Relaxed structures: amorphous Y36Al27La27Sr10 oxynitride with 20% N

A learned potential made each cell by melting and quenching, and DFT then relaxed it at 0 K.

A cell of the glass, with its volume free (Al12La12N12O46Sr4Y16), relaxed in r2SCAN+rVV10:
102
Lattice="11.6654 0 0 0 11.6654 0 0 0 11.6654" pbc="T T T"
O 7.299 2.022 0.201
Sr 5.149 0.64 0.503
Y 11.457 9.663 0.543
Y 1.013 1.046 0.582
Al 3.69 5.628 0.594
O 4.362 10.135 0.566
O 10.482 1.265 0.708
Sr 8.642 11.316 0.713
Sr 7.136 6.736 0.759
N 11.187 5.405 0.934
O 3.188 2.007 0.985
O 5.175 4.956 1.324
O 8.331 4.704 1.403
Al 0.86 6.761 1.385
O 1.209 10.878 1.841
N 2.513 6.1 1.91
Al 9.787 5.405 2.102
Y 6.725 3.435 2.262
N 9.804 9.687 2.276
O 5.739 7.847 2.72
Sr 3.669 9.573 2.686
O 5.394 1.732 2.817
N 0.89 1.979 2.893
O 0.191 7.545 2.851
O 9.058 6.776 2.972
O 8.179 2.034 3.127
Y 3.24 2.039 3.215
Al 10.211 8.108 3.181
Al 1.079 0.157 3.331
Y 10.309 2.053 3.535
O 10.25 4.377 3.506
La 1.015 4.801 3.526
La 4.547 6.015 3.465
Al 9.867 10.395 4.019
O 5.519 10.621 4.046
O 6.608 4.707 4.129
La 7.097 8.897 4.248
N 2.623 0.064 4.296
Y 6.746 0.796 4.344
O 3.059 3.893 4.331
O 11.307 11.404 4.303
O 8.314 11.053 4.4
Y 8.78 5.34 4.962
N 9.998 8.763 4.95
O 1.341 6.136 5.381
La 0.937 9.109 5.427
O 3.236 8.967 5.549
O 10.506 2.245 5.609
O 4.373 6.186 5.717
O 7.44 7.052 5.781
Y 4.104 10.992 5.76
La 0.944 1.314 6.238
O 5.949 0.654 6.418
Y 2.945 4.621 6.443
Y 6.126 5.031 6.403
O 9.937 6.242 6.629
O 8.102 4.164 6.713
Al 9.801 8.051 6.673
O 5.925 9.195 6.841
O 1.123 10.715 7.093
O 1.019 3.826 7.171
Y 4.061 7.773 7.196
O 3.173 0.881 7.278
Y 0.338 6.092 7.289
Al 7.031 7.856 7.342
O 11.481 8.3 7.346
La 9.223 2.182 7.565
N 4.682 3.892 7.63
O 9.086 11.546 7.773
Y 4.972 1.784 8.075
O 2.634 6.234 8.065
N 8.608 8.512 8.083
N 6.015 6.618 8.216
O 11.545 1.302 8.291
La 7.047 10.869 8.261
La 10.9 10.592 8.622
La 8.636 5.55 8.846
O 7.085 1.67 8.981
O 3.177 8.849 9.1
La 2.491 11.234 9.131
La 0.526 3.366 9.317
N 9.855 3.587 9.444
Y 4.955 5.128 9.485
O 0.148 5.898 9.542
O 4.882 11.234 9.468
Y 2.132 7.123 10.017
Al 8.702 8.582 10.032
O 6.936 4.421 10.218
O 2.093 1.868 10.314
O 4.894 2.566 10.389
Al 6.689 2.689 10.351
Y 4.925 9.115 10.533
O 7.099 9.246 10.51
O 9.758 9.914 10.638
N 9.167 6.955 10.739
O 0.743 11.022 10.696
O 3.033 4.563 10.946
Al 10.925 6.499 11.036
Al 3.313 2.834 11.116
O 4.213 6.895 11.053
N 0.613 7.751 11.534
La 9.492 3.22 11.655

A cell of the glass, with its volume free (Al11La11N11O44Sr5Y15), relaxed in r2SCAN+rVV10:
97
Lattice="11.4444 0 0 0 11.4444 0 0 0 11.4444" pbc="T T T"
Al 11.202 5.056 0.05
O 5.374 1.085 0.288
O 6.859 6.601 0.407
O 11.345 10.396 0.701
O 1.015 4.078 0.785
Y 10.927 8.043 0.774
Y 1.046 1.963 0.933
O 10.286 2.013 0.887
Al 4.875 2.56 1.039
O 9.778 5.235 1.047
O 7.413 9.581 1.348
La 9.176 11.291 1.317
Sr 3.58 8.261 1.374
Y 8.581 3.327 1.489
O 3.415 5.862 1.64
O 3.297 2.361 1.842
Y 5.557 5.392 1.825
O 6.162 3.225 2.037
O 1.252 8.374 2.103
Y 7.752 7.555 2.326
O 9.989 7.67 2.728
Y 1.122 10.457 2.677
O 5.629 7.486 2.848
N 3.759 10.415 2.803
O 8.296 1.418 2.874
O 1.005 1.251 3.047
O 7.724 5.227 3.034
Sr 2.463 4.321 3.175
O 10.458 10.518 3.342
La 6.248 10.465 3.45
O 0.383 5.157 3.937
Y 0.954 7.218 3.896
La 3.324 1.125 3.971
Y 6.912 3.003 4.095
Al 9.854 8.991 4.063
O 4.739 4.843 4.225
Y 9.691 5.369 4.172
N 8.059 9.031 4.314
O 5.639 1.106 4.414
O 2.976 7.758 4.375
Al 3.368 9.492 4.361
La 10.434 1.306 4.486
O 9.072 3.345 4.779
O 2.024 10.541 4.814
Y 5.015 7.036 4.879
N 11.034 8.23 5.233
O 4.833 9.394 5.312
O 3.424 2.872 5.912
Al 4.668 4.196 5.913
Al 7.767 8.907 6.149
O 6.806 7.398 6.155
O 10.781 0.209 6.283
N 6.309 3.389 6.264
O 9.792 5.741 6.316
Al 10.266 7.424 6.689
O 6.95 10.43 6.713
Sr 0.894 9.824 6.762
La 5.781 1.227 6.889
N 4.676 5.755 7.054
La 8.528 3.796 7.199
N 9.054 8.62 7.507
Y 4.908 9.707 7.55
Al 6.466 6.511 7.608
O 11.13 2.879 7.681
O 3.035 8.368 7.798
O 3.492 11.391 7.808
Sr 9.116 11.096 7.896
La 1.995 2.009 7.967
La 0.477 4.978 8.016
N 0.007 7.314 8.145
O 7.872 1.702 8.168
Al 4.038 6.998 8.257
N 7.324 5.307 8.621
O 5.636 7.797 8.597
O 5.029 1.923 9.028
Al 10.137 8.335 9.015
N 2.428 3.945 9.06
La 5.122 4.146 9.099
O 11.345 9.726 9.374
Y 1.651 7.986 9.526
O 5.772 10.588 9.514
Sr 10.174 2.173 9.86
O 10.483 4.607 9.945
O 3.421 6.648 9.862
Y 6.923 1.264 10.158
La 3.77 0.125 10.269
N 1.293 0.956 10.33
Y 8.422 5.649 10.516
La 7.184 8.937 10.507
O 8.572 11.314 10.474
N 9.315 7.854 10.589
Al 0.759 10.682 10.608
O 2.264 9.669 10.837
O 7.914 3.17 10.924
Y 2.705 5.012 11.138
O 0.764 6.528 11.156
O 4.7 4.008 11.441

A cell of the glass, with its volume free (Al12La12N11O46Sr4Y15), relaxed in r2SCAN+rVV10:
100
Lattice="11.604 0 0 0 11.604 0 0 0 11.604" pbc="T T T"
O 9.919 5.236 0.086
N 6.095 6.808 0.147
Al 4.435 7.628 0.081
O 0.473 8.355 0.264
O 2.922 1.548 0.503
Al 1.495 0.655 0.811
O 11.515 1.487 0.937
O 8.101 2.733 0.874
La 6.755 4.604 1.018
Y 6.717 10.758 1.164
Y 1.588 6.796 1.488
O 4.851 3.11 1.574
O 3.796 7.554 1.702
Al 9.858 5.507 1.809
Al 3.953 1.62 1.928
Y 0.117 9.719 1.869
Y 9.654 1.954 2.013
O 8.347 6.377 2.155
O 1.782 11.28 2.219
O 4.98 0.256 2.296
O 8.182 0.301 2.332
N 11.191 6.452 2.608
Y 6.324 7.272 2.621
La 3.613 9.751 2.6
O 9.949 4.005 2.872
O 2.257 5.273 2.948
O 9.88 9.397 2.888
O 1.534 8.607 3.037
O 6.032 9.448 2.971
N 5.961 5.156 3.302
Sr 6.633 1.921 3.366
O 3.136 2.08 3.437
Y 3.977 4.21 3.491
Y 0.429 4.901 3.864
Y 9.227 11.055 4.042
La 9.495 7.462 4.069
Y 2.003 0.531 4.583
N 9.009 1.903 4.615
N 11.348 11.581 4.637
Al 9.601 3.659 4.673
O 7.199 7.5 4.82
Y 5.842 10.408 5.046
O 11.386 3.134 5.075
N 3.381 10.29 5.069
Y 6.853 5.408 5.319
La 1.247 8.427 5.423
N 6.079 0.913 5.549
Al 10.73 1.509 5.456
N 9.152 5.2 5.538
O 4.14 4.239 5.723
O 0.822 5.983 5.753
O 8.296 10.397 5.924
O 10.464 8.208 6.225
O 2.268 1.805 6.447
Y 7.965 1.068 6.775
La 4.778 2.277 6.839
Al 3.612 9.647 6.838
La 1.936 4.202 6.859
O 2.862 8.045 6.945
O 5.411 9.441 6.942
Y 10.474 10.397 7.102
N 10.337 1.161 7.229
Y 10.613 6.102 7.194
O 6.472 6.141 7.314
La 7.643 8.278 7.312
O 0.947 10.201 7.268
O 6.945 2.736 7.799
O 11.42 4.13 7.9
Sr 4.477 6.95 8.243
La 1.791 0.621 8.395
Al 10.654 2.547 8.353
O 3.33 10.36 8.47
O 9.023 6.672 8.615
O 7.754 11.347 8.789
La 7.568 4.849 8.853
O 3.007 4.932 8.886
O 3.892 1.644 8.984
O 10.113 9.659 9.135
O 6.3 8.358 9.203
O 9.377 3.35 9.343
O 0.511 6.476 9.3
La 5.403 10.692 9.417
Sr 1.275 9.043 9.591
N 0.292 2.141 9.691
Al 2.084 5.995 9.971
Al 8.852 10.539 10.024
La 7.613 1.86 10.304
Y 11.342 4.356 10.322
O 6.065 3.819 10.442
O 3.155 7.324 10.466
La 3.83 3.203 10.655
O 9.553 0.383 10.823
Al 11.205 0.916 10.828
Sr 9.937 7.629 10.789
Al 6.699 8.319 10.91
O 0.903 11.264 11.034
O 6.063 0.475 11.143
N 8.039 9.463 11.269
O 1.671 5.035 11.38
O 5.108 9.312 11.491

A cell of the glass, with its volume free (Al12La12N12O46Sr4Y16), relaxed in r2SCAN+rVV10:
102
Lattice="11.6675 0 0 0 11.6675 0 0 0 11.6675" pbc="T T T"
O 2.839 9.004 0.085
O 3.449 11.661 0.103
Y 10.237 0.063 0.207
O 2.137 4.935 0.451
O 5.054 2.606 0.551
Al 8.405 5.958 0.704
La 7.185 3.059 0.901
O 11.6 9.926 0.94
O 8.803 10.291 1.057
Y 10.143 8.361 1.407
O 6.18 9.326 1.429
N 1.265 1.269 1.519
Al 11.494 2.439 1.498
Y 0.355 5.806 1.491
La 3.06 3.183 1.656
O 9.853 5.856 1.679
Y 5.64 7.174 1.716
O 7.166 5.584 1.972
Y 4.684 11.155 1.967
Y 1.822 8.774 2.101
N 9.93 1.61 2.243
O 3.516 7.153 2.29
Al 7.603 10.047 2.334
O 0.16 3.815 2.547
N 6.82 11.622 2.942
Al 1.956 0.318 2.999
O 3.627 1.155 3.031
N 0.108 7.584 2.986
Al 8.251 1.103 3.133
O 7.55 2.754 3.301
N 2.852 10.326 3.3
La 9.529 4.279 3.425
O 8.493 8.912 3.383
N 3.658 3.836 3.859
Al 10.671 1.32 3.951
N 0.638 0.646 4.257
La 5.273 2.273 4.444
La 2.983 6.102 4.375
O 9.141 0.563 4.594
La 10.273 7.935 4.918
La 1.727 2.799 5.127
O 10.585 2.826 5.059
Al 3.158 10.029 5.119
O 1.182 5.011 5.186
O 9.437 5.593 5.327
Sr 7.158 10.352 5.461
O 2.948 8.327 5.723
O 4.71 10.733 5.793
Al 0.455 11.347 5.783
O 11.307 9.786 5.949
O 4.645 5.713 6.053
La 7.107 5.661 6.116
O 3.808 1.799 6.272
O 7.051 3.113 6.251
O 6.425 7.877 6.334
Y 9.11 1.803 6.447
N 2.114 10.97 6.459
Y 11.324 4.909 6.694
Al 3.753 0.123 6.875
O 8.746 9.039 6.894
O 11.06 0.588 6.996
O 11.514 7.03 6.963
Y 1.201 8.74 7.225
O 8.122 0.103 7.356
O 1.33 3.318 7.456
La 4.354 7.475 7.49
Sr 3.939 3.936 7.587
Al 7.448 8.234 7.75
Y 9.95 10.489 7.852
Al 6.938 3.262 8.02
O 6.261 4.854 8.24
O 8.214 6.681 8.159
Sr 1.356 1.03 8.444
O 8.571 2.698 8.425
O 3.82 0.097 8.649
O 5.928 2.207 8.938
O 10.832 4.835 8.91
O 3.247 5.765 8.913
O 11.402 9.162 8.853
O 2.632 8.662 8.955
N 6.282 8.581 9.151
Y 7.627 0.709 9.428
La 10.335 7.05 9.431
Sr 1.284 4.158 9.895
Y 6.843 6.236 9.931
O 9.108 10.754 9.969
La 4.315 9.9 10.062
Y 9.636 3.458 10.198
Y 4.547 1.457 10.413
O 2.452 2.119 10.464
O 0.598 11.66 10.547
Y 0.903 9.377 10.687
O 6.098 11.411 10.701
La 2.977 6.736 10.976
Y 7.539 9.49 10.997
O 8.63 1.659 11.139
N 8.085 4.675 11.092
N 0.235 7.256 11.327
O 5.255 6.697 11.399
N 8.481 7.535 11.43
Al 1.836 0.799 11.538
O 11.298 2.944 11.486

A cell of the glass, with its volume free (Al11La12N11O46Sr4Y16), relaxed in r2SCAN+rVV10:
100
Lattice="11.5849 0 0 0 11.5849 0 0 0 11.5849" pbc="T T T"
Y 0.387 2.761 0.034
O 9.549 7.343 0.013
N 3.442 1.482 0.213
O 7.436 1.57 0.201
La 5.139 8.453 0.307
Al 2.343 0.109 0.768
O 10.094 1.859 0.755
Y 2.759 5.411 0.844
O 7.015 7.545 1.145
O 9.135 10.817 1.165
La 1.347 8.622 1.333
O 0.723 6.391 1.436
O 5.764 10.342 1.457
O 1.562 3.636 1.771
Y 11.105 11.524 1.849
Sr 9.863 5.231 1.907
O 3.4 7.487 1.94
O 4.311 4.454 2.093
La 8.826 8.753 2.154
Y 8.247 1.513 2.284
Y 3.418 2.472 2.303
La 6.431 5.451 2.376
N 1.732 11.57 2.482
O 11.163 9.32 2.586
O 8.056 3.699 2.661
O 8.523 6.637 3.421
O 9.931 0.673 3.517
Al 3.816 7.929 3.632
Y 5.828 10.374 3.638
La 1.123 5.073 3.748
O 5.548 7.945 3.822
O 3.491 9.649 3.92
Al 2.85 11.327 3.874
N 7.055 0.839 3.997
N 4.075 1.126 3.976
O 10.762 4.054 3.969
O 7.927 9.58 4.254
Sr 11.553 1.801 4.73
O 2.797 6.938 4.719
O 2.512 3.637 4.879
O 6.377 5.322 4.894
Al 5.622 1.291 5.005
La 8.584 4.118 4.968
Sr 0.169 9.652 5.035
Y 8.689 11.462 5.223
La 7.375 7.487 5.338
O 2.011 11.44 5.439
O 0.143 6.402 5.672
O 5.311 11.253 5.84
Y 2.943 1.82 6.032
La 4.479 4.832 6.146
Al 1.735 6.976 6.151
O 10.693 11.33 6.19
O 9.323 2.227 6.349
N 5.594 2.559 6.371
O 8.946 5.888 6.455
O 1.504 8.547 6.812
Sr 3.447 9.9 6.787
O 0.857 2.069 6.88
Al 10.41 6.736 6.879
O 10.05 8.473 6.98
O 2.427 5.852 7.265
O 7.739 11.492 7.316
N 6.162 9.126 7.435
Al 6.017 10.999 7.456
Y 7.662 2.04 7.712
Y 10.768 1.008 7.922
Al 4.967 2.348 8.149
N 3.284 3.07 8.088
La 1.06 4.026 8.06
O 4.974 6.311 8.111
O 11.169 6.508 8.487
Y 0.144 9.07 8.499
N 4.962 0.516 8.606
Al 5.566 7.924 8.633
La 8.271 9.231 8.65
O 1.945 10.488 8.798
O 6.3 3.194 9.092
O 10.308 10.648 9.185
O 9.14 1.898 9.307
Y 2.896 6.557 9.304
O 4.048 8.591 9.438
La 2.546 1.114 9.521
O 0.503 2.278 9.492
Y 5.931 5.212 9.926
N 6.843 7.483 9.885
Al 2.591 9.439 10.048
O 7.403 10.662 10.202
O 1.658 5.038 10.399
N 1.355 8.112 10.36
Y 11.354 6.328 10.691
Y 9.164 0.14 10.806
Y 8.614 3.277 11.006
O 4.255 6.118 11.002
La 5.652 0.347 11.177
O 10.515 4.376 11.254
Al 7.864 6.864 11.287
O 0.761 0.343 11.543
N 7.473 5.089 11.52
O 3.057 10.182 11.578

A cell of the glass, with its volume free (Al11La11N11O44Sr5Y15), relaxed in r2SCAN+rVV10:
97
Lattice="11.4257 0 0 0 11.4257 0 0 0 11.4257" pbc="T T T"
O 6.409 1.979 0.241
Al 7.09 3.674 0.318
O 5.683 8.179 0.333
Al 7.429 8.63 0.282
N 7.625 10.536 0.326
O 1.739 2.496 0.378
Y 1.405 0.38 0.825
Sr 4.22 2.881 0.777
O 1.977 9.639 0.95
O 5.834 4.7 1.08
Y 9.666 5.685 1.064
N 0.15 7.238 1.072
Al 1.859 7.88 1.075
N 10.593 11.303 1.051
Y 4.514 6.447 1.368
O 8.537 7.746 1.364
O 8.347 3.727 1.586
O 2.911 4.896 1.629
Y 10.377 9.011 1.751
La 6.865 0.472 2.174
O 3.394 0.538 2.328
O 11.233 4.596 2.295
O 2.758 7.57 2.579
Al 10.307 0.544 2.672
La 1.819 3.166 2.829
O 0.122 1.686 3.137
Y 6.544 4.469 3.209
O 6.724 9.493 3.239
La 3.879 9.611 3.199
O 5.716 6.522 3.324
N 5.124 2.767 3.368
Y 9.774 3.368 3.361
Y 7.775 7.5 3.444
N 8.751 1.217 3.555
La 0.689 6.487 3.579
O 10.062 7.907 3.577
O 8.614 5.286 3.69
Al 4.203 1.262 3.805
O 10.597 10.644 3.845
N 5.448 0.149 4.602
O 1.694 4.667 4.566
O 2.805 1.81 4.771
Al 9.4 0.056 4.885
Al 6.578 10.14 4.878
N 2.742 9.944 5.047
Y 1.198 0.128 5.206
La 3.866 4.061 5.307
Sr 6.959 1.955 5.506
O 10.156 3.662 5.548
O 8.203 10.419 5.506
O 8.013 7.272 5.613
N 6.378 4.453 5.71
Y 9.918 8.554 5.75
O 0.074 6.951 5.924
O 5.596 9.162 5.932
Y 8.516 5.158 6.077
O 10.337 0.834 6.156
La 5.647 6.902 6.159
O 0.189 9.87 6.292
O 3.38 6.337 6.493
La 1.91 8.299 6.696
Al 10.038 2.421 6.809
Sr 0.748 4.734 6.819
La 4.258 10.934 6.849
O 2.017 0.41 7.291
O 8.403 2.693 7.449
O 3.292 3.699 7.452
O 9.572 8.886 7.826
O 11.202 2.737 8.101
O 8.974 5.578 8.207
La 11.213 10.865 8.316
Sr 5.958 3.599 8.364
N 5.809 6.284 8.545
O 3.858 9.092 8.471
O 5.009 1.222 8.646
Y 3.483 5.622 8.664
O 0.956 8.887 8.807
O 6.952 10.073 8.845
O 1.361 5.808 8.925
La 2.546 2.029 8.957
Al 8.492 9.201 9.127
Al 7.573 6.019 9.32
Sr 10.706 7.128 9.29
Y 9.436 3.419 9.494
Y 5.67 8.292 9.497
Y 6.809 0.559 9.93
O 1.735 0.021 10.14
O 8.934 1.225 10.138
O 3.536 3.996 10.108
N 7.923 7.723 10.07
Y 2.466 9.376 10.116
O 9.808 9.975 10.094
N 7.535 4.359 10.165
O 10.533 4.88 10.743
La 1.425 4.906 11.208
O 2.901 7.276 11.159
Al 9.307 11.246 11.199
